Relaxed structures: P21/m TiS3(10-1) on Fm-3m Rb2S(110)

4 cells of TiS3(10-1) on 3 of Rb2S(110), with [101] along [1-1-2]; the film is strained by −1.0% and −1.8% in the plane and +1.2% along its normal. The learned potential PET-MAD placed the film on the substrate, for up to three pairs of terminations. DFT then relaxed up to 6 Å on each side of the interface, with the rest of the substrate held and the rest of the film rigid, and the same atoms of each slab alone.

The interface (42 Rb, 141 S and 40 Ti atoms), relaxed in r2SCAN+rVV10:
223
Lattice="5.4566 7.7169 0 -10.9133 7.7169 0 0 0 53.76" pbc="T T F"
Rb -8.188 5.889 6.735
Rb -2.732 5.889 6.735
Rb 2.725 5.889 6.735
Rb -8.189 9.541 6.735
Rb -2.733 9.541 6.735
Rb 2.724 9.541 6.735
S -5.465 7.714 6.967
S -0.009 7.714 6.967
S 5.448 7.714 6.967
S -2.735 3.857 9.412
S 2.721 3.857 9.412
S -2.735 11.574 9.412
Rb -0.003 1.948 9.558
Rb -5.461 5.764 9.564
Rb -0.005 5.764 9.564
Rb -5.459 9.665 9.558
Rb -0.003 9.665 9.558
Rb -5.461 13.481 9.564
S 0 0 12.244
Rb -2.728 1.929 12.244
Rb -8.185 5.788 12.244
Rb -2.728 5.788 12.244
Rb 2.728 5.788 12.244
S -5.457 7.717 12.244
S 0 7.717 12.244
Rb -8.185 9.646 12.244
Rb -2.728 9.646 12.244
Rb 0 1.929 14.972
S -2.728 3.858 14.972
S 2.728 3.858 14.972
Rb -5.457 5.788 14.972
Rb 0 5.788 14.972
Rb -5.457 9.646 14.972
Rb 0 9.646 14.972
S -2.728 11.575 14.972
Rb -5.457 13.505 14.972
S 0 0 17.7
Rb -2.728 1.929 17.7
Rb -8.185 5.788 17.7
Rb -2.728 5.788 17.7
Rb 2.728 5.788 17.7
S -5.457 7.717 17.7
S 0 7.717 17.7
Rb -8.185 9.646 17.7
Rb -2.728 9.646 17.7
Rb -0.08 1.984 20.32
S -2.781 3.909 20.437
Rb 0.053 5.732 20.373
Rb -5.473 5.775 20.448
Rb 0.011 9.644 20.383
Rb -5.393 9.746 20.439
Rb -5.493 13.462 20.351
S -8.17 11.518 20.473
S -2.694 11.617 20.543
S 5.354 7.708 22.828
S 0 7.662 22.923
Rb -2.644 5.847 23.121
S -5.401 7.823 23.154
Rb 2.698 9.63 23.241
Rb -8.518 9.69 23.177
Rb 2.751 5.919 23.394
Rb -2.369 9.761 23.425
Rb -2.931 13.625 23.35
S -4.706 8.248 25.1
S -3.428 4.09 25.847
S -0.692 2.151 25.951
S -8.878 7.941 25.952
S 1.086 4.757 26.082
S -6.258 5.867 26.056
S -1.564 6.809 26.215
S -6.99 10.595 26.182
S 4.572 6.684 26.267
S 1.801 8.582 26.329
S -3.684 12.366 26.348
S -0.893 10.5 26.352
Ti 1.513 2.365 26.839
Ti -1.274 4.347 26.795
Ti -4.011 6.349 26.785
Ti -6.576 8.18 26.769
Ti 3.727 8.402 27.859
Ti 0.994 10.322 27.891
Ti -1.767 12.207 27.922
Ti -4.461 14.181 27.869
S -4.577 8.225 28.012
S 0.883 4.409 28.095
S 4.056 5.995 28.143
S -7.305 10.11 28.145
S -1.966 6.248 28.156
S 1.335 7.9 28.189
S -1.417 9.782 28.189
S -4.183 11.75 28.222
S 0.559 1.031 28.674
S -2.171 2.966 28.656
S -4.914 4.873 28.654
S -7.635 6.795 28.658
S 3.601 8.226 30.542
S 0.874 10.151 30.545
S -4.59 14.013 30.544
S -1.862 12.073 30.564
S 0.11 3.302 30.925
S -2.618 5.231 30.925
S -5.346 7.16 30.925
S -8.075 9.089 30.925
S 3.382 4.979 30.955
S 0.654 6.908 30.955
S -2.074 8.837 30.955
S -4.803 10.766 30.955
Ti 0.452 0.88 31.262
Ti -2.276 2.809 31.262
Ti -5.004 4.738 31.262
Ti -7.733 6.667 31.262
Ti 2.582 6.762 32.487
Ti -0.146 8.691 32.487
Ti -2.875 10.621 32.487
Ti -5.603 12.55 32.487
S -0.35 2.658 32.797
S 2.919 4.34 32.827
S -3.079 4.587 32.797
S 0.191 6.27 32.827
S -5.807 6.516 32.797
S -2.538 8.199 32.827
S -8.535 8.446 32.797
S -5.266 10.128 32.827
S 4.879 7.129 33.211
S 2.15 9.058 33.211
S -0.578 10.987 33.211
S -3.306 12.917 33.211
S 2.462 6.602 35.157
S -0.266 8.532 35.157
S -2.994 10.461 35.157
S -5.723 12.39 35.157
S -1.04 1.676 35.542
S -3.768 3.605 35.542
S -6.496 5.534 35.542
S -9.225 7.463 35.542
S 2.232 3.353 35.572
S -0.496 5.282 35.572
S -3.224 7.211 35.572
S -5.952 9.14 35.572
Ti 4.759 6.971 35.88
Ti 2.031 8.9 35.88
Ti -0.697 10.829 35.88
Ti -3.426 12.758 35.88
Ti 1.432 5.136 37.104
Ti -1.296 7.065 37.104
Ti -4.025 8.995 37.104
Ti -6.753 10.924 37.104
S 1.769 2.714 37.445
S -0.959 4.644 37.445
S -3.688 6.573 37.445
S -6.416 8.502 37.445
S 3.956 8.749 37.414
S 1.228 10.678 37.414
S -1.5 12.607 37.414
S -4.228 14.537 37.414
S 3.729 5.503 37.829
S 1.001 7.432 37.829
S -1.728 9.361 37.829
S -4.456 11.29 37.829
S 1.312 4.976 39.775
S -1.416 6.906 39.775
S -4.144 8.835 39.775
S -6.873 10.764 39.775
S 1.083 1.727 40.19
S -1.646 3.656 40.19
S -4.374 5.585 40.19
S -7.102 7.514 40.19
S 3.267 7.767 40.16
S 0.539 9.696 40.16
S -2.189 11.625 40.16
S -4.918 13.554 40.16
Ti 3.609 5.345 40.498
Ti 0.881 7.274 40.498
Ti -1.847 9.203 40.498
Ti -4.576 11.132 40.498
Ti 0.282 3.51 41.722
Ti -2.446 5.439 41.722
Ti -5.174 7.369 41.722
Ti -7.903 9.298 41.722
S 2.807 7.123 42.032
S 0.078 9.052 42.032
S -2.65 10.981 42.032
S -5.378 12.911 42.032
S 0.619 1.088 42.062
S -2.109 3.018 42.062
S -4.837 4.947 42.062
S -7.566 6.876 42.062
S 2.579 3.877 42.447
S -0.149 5.806 42.447
S -2.878 7.735 42.447
S -5.606 9.665 42.447
S 0.176 3.364 44.322
S -2.552 5.293 44.322
S -5.28 7.222 44.322
S -8.009 9.151 44.322
S 2.126 6.126 44.817
S 5.324 7.754 44.841
S -0.602 8.055 44.817
S 2.595 9.684 44.841
S -3.33 9.984 44.817
S -0.133 11.613 44.841
S -6.059 11.914 44.817
S -2.862 13.542 44.841
Ti 2.461 3.704 45.123
Ti -0.268 5.633 45.123
Ti -2.996 7.562 45.123
Ti -5.724 9.492 45.123
Ti -0.779 2.013 46.169
Ti -3.508 3.942 46.169
Ti -6.236 5.872 46.169
Ti -8.964 7.801 46.169
S 1.641 5.436 46.675
S -1.088 7.365 46.675
S -3.816 9.294 46.675
S -6.544 11.223 46.675
S 5.049 7.358 46.84
S 2.321 9.287 46.84
S -0.408 11.216 46.84
S -3.136 13.145 46.84
S 1.434 2.251 47.033
S -1.294 4.18 47.033
S -4.023 6.109 47.033
S -6.751 8.039 47.033

The strained slab of P21/m TiS3(10-1) alone (120 S and 40 Ti atoms), relaxed in r2SCAN+rVV10:
160
Lattice="5.4566 7.7169 0 -10.9133 7.7169 0 0 0 34.56" pbc="T T F"
S -0.712 2.137 6.722
S -3.441 4.065 6.724
S -6.169 5.995 6.722
S -8.897 7.924 6.723
S 1.142 4.759 6.921
S -1.589 6.685 6.916
S -4.315 8.616 6.921
S -7.044 10.545 6.919
S 4.551 6.683 7.093
S 1.823 8.612 7.093
S -0.906 10.541 7.093
S -3.634 12.471 7.093
Ti 1.503 2.376 7.583
Ti -1.225 4.304 7.583
Ti -3.954 6.233 7.583
Ti -6.682 8.163 7.583
Ti 3.721 8.408 8.651
Ti 0.993 10.336 8.651
Ti -1.735 12.266 8.651
Ti -4.464 14.195 8.651
S 0.865 4.366 8.913
S 4.051 5.985 8.944
S -1.861 6.297 8.909
S 1.323 7.914 8.944
S -4.591 8.224 8.912
S -1.406 9.843 8.944
S -7.319 10.155 8.911
S -4.134 11.772 8.944
S 0.558 1.039 9.454
S -2.171 2.968 9.454
S -4.899 4.897 9.454
S -7.627 6.827 9.454
S 3.6 8.236 11.334
S 0.872 10.165 11.334
S -1.856 12.095 11.334
S -4.585 14.024 11.334
S 0.112 3.318 11.708
S 3.384 4.995 11.738
S -2.616 5.247 11.708
S 0.656 6.924 11.738
S -5.344 7.176 11.708
S -2.072 8.853 11.738
S -8.073 9.105 11.708
S -4.801 10.782 11.738
Ti 0.454 0.895 12.046
Ti -2.274 2.825 12.046
Ti -5.002 4.754 12.046
Ti -7.731 6.683 12.046
Ti 2.584 6.778 13.27
Ti -0.144 8.707 13.27
Ti -2.873 10.636 13.27
Ti -5.601 12.566 13.27
S -0.348 2.674 13.579
S 2.921 4.356 13.61
S -3.077 4.603 13.579
S 0.193 6.285 13.61
S -5.805 6.532 13.579
S -2.536 8.215 13.61
S -8.533 8.461 13.579
S -5.264 10.144 13.61
S 4.881 7.145 13.994
S 2.152 9.074 13.994
S -0.576 11.003 13.994
S -3.304 12.932 13.994
S 2.464 6.618 15.94
S -0.264 8.547 15.94
S -2.992 10.476 15.94
S -5.721 12.406 15.94
S -1.037 1.692 16.325
S -3.766 3.621 16.325
S -6.494 5.55 16.325
S -9.222 7.479 16.325
S 2.235 3.369 16.355
S -0.494 5.298 16.355
S -3.222 7.227 16.355
S -5.95 9.156 16.355
Ti 4.761 6.986 16.663
Ti 2.033 8.916 16.663
Ti -0.695 10.845 16.663
Ti -3.424 12.774 16.663
Ti 1.434 5.152 17.887
Ti -1.294 7.081 17.887
Ti -4.022 9.01 17.887
Ti -6.751 10.94 17.887
S 1.771 2.73 18.228
S -0.957 4.659 18.228
S -3.685 6.588 18.228
S -6.414 8.518 18.228
S 3.959 8.765 18.197
S 1.23 10.694 18.197
S -1.498 12.623 18.197
S -4.226 14.552 18.197
S 3.731 5.519 18.612
S 1.003 7.448 18.612
S -1.726 9.377 18.612
S -4.454 11.306 18.612
S 1.314 4.992 20.558
S -1.414 6.921 20.558
S -4.142 8.851 20.558
S -6.871 10.78 20.558
S 3.269 7.782 20.943
S 0.541 9.711 20.943
S -2.187 11.641 20.943
S -4.915 13.57 20.943
S 1.085 1.743 20.973
S -1.643 3.672 20.973
S -4.372 5.601 20.973
S -7.1 7.53 20.973
Ti 3.611 5.36 21.281
Ti 0.883 7.29 21.281
Ti -1.845 9.219 21.281
Ti -4.573 11.148 21.281
Ti 0.284 3.526 22.505
Ti -2.444 5.455 22.505
Ti -5.172 7.384 22.505
Ti -7.901 9.313 22.505
S 0.621 1.104 22.845
S -2.107 3.033 22.845
S -4.835 4.963 22.845
S -7.564 6.892 22.845
S 2.809 7.139 22.815
S 0.081 9.068 22.815
S -2.648 10.997 22.815
S -5.376 12.926 22.815
S 2.581 3.893 23.23
S -0.147 5.822 23.23
S -2.875 7.751 23.23
S -5.604 9.68 23.23
S 0.179 3.38 25.105
S -2.55 5.309 25.105
S -5.278 7.238 25.105
S -8.007 9.167 25.105
S 2.128 6.142 25.6
S 5.326 7.77 25.624
S -0.6 8.071 25.6
S 2.597 9.699 25.624
S -3.328 10 25.6
S -0.131 11.628 25.624
S -6.057 11.929 25.6
S -2.859 13.558 25.624
Ti 2.463 3.72 25.906
Ti -0.266 5.649 25.906
Ti -2.994 7.578 25.906
Ti -5.722 9.507 25.906
Ti -0.777 2.029 26.952
Ti -3.506 3.958 26.952
Ti -6.234 5.888 26.952
Ti -8.962 7.817 26.952
S 1.643 5.452 27.458
S -1.086 7.381 27.458
S -3.814 9.31 27.458
S -6.542 11.239 27.458
S 5.051 7.373 27.623
S 2.323 9.302 27.623
S -0.406 11.232 27.623
S -3.134 13.161 27.623
S 1.436 2.267 27.816
S -1.292 4.196 27.816
S -4.021 6.125 27.816
S -6.749 8.054 27.816
